Relaxed structures: I4/mmm Pt2Si(112) on I4/mcm Fe2B(101)

3 cells of Pt2Si(112) on 4 of Fe2B(101), with [11-1] along [1-1-1]; the film is strained by +2.3% and −3.6% in the plane and +0.4% along its normal. The learned potential PET-MAD placed the film on the substrate, for up to three pairs of terminations. DFT then relaxed up to 6 Å on each side of the interface, with the rest of the substrate held and the rest of the film rigid, and the same atoms of each slab alone.

The strained slab of I4/mmm Pt2Si(112) alone (36 Pt and 18 Si atoms), relaxed in r2SCAN+rVV10:
54
Lattice="4.168 0 0 0.1164 16.1121 0 0 0 24" pbc="T T F"
Si 0.31 1.444 6.907
Si 0.349 6.815 6.907
Si 0.388 12.186 6.907
Pt 2.39 0.127 7.024
Pt 2.404 2.761 7.024
Pt 2.429 5.498 7.024
Pt 2.443 8.131 7.024
Pt 2.468 10.869 7.024
Pt 2.482 13.502 7.024
Pt 0.349 0.09 8.973
Pt 0.371 2.795 8.974
Si 2.466 4.128 8.957
Pt 0.388 5.461 8.973
Pt 0.41 8.166 8.974
Si 2.505 9.499 8.957
Pt 0.427 10.832 8.973
Pt 0.448 13.537 8.974
Si 2.544 14.87 8.957
Pt 2.544 0.1 10.99
Si 0.468 1.441 10.972
Pt 2.559 2.78 10.989
Pt 2.583 5.471 10.99
Si 0.506 6.811 10.972
Pt 2.598 8.151 10.989
Pt 2.622 10.842 10.99
Si 0.545 12.182 10.972
Pt 2.636 13.522 10.989
Pt 0.579 0.091 13.014
Pt 0.605 2.785 13.016
Si 2.694 4.124 13.023
Pt 0.618 5.462 13.014
Pt 0.644 8.156 13.016
Si 2.732 9.495 13.023
Pt 0.656 10.832 13.014
Pt 0.682 13.526 13.016
Si 2.771 14.865 13.023
Pt 2.783 0.103 15.032
Pt 2.798 2.773 15.033
Pt 2.822 5.473 15.032
Pt 2.836 8.143 15.033
Pt 2.861 10.844 15.032
Pt 2.875 13.514 15.033
Si 0.699 1.439 15.061
Si 0.738 6.81 15.061
Si 0.777 12.181 15.061
Pt 0.75 0.076 16.992
Pt 0.772 2.8 16.993
Pt 0.789 5.447 16.992
Pt 0.811 8.171 16.993
Pt 0.828 10.818 16.992
Pt 0.85 13.541 16.993
Si 2.863 4.125 17.101
Si 2.902 9.496 17.101
Si 2.941 14.867 17.101
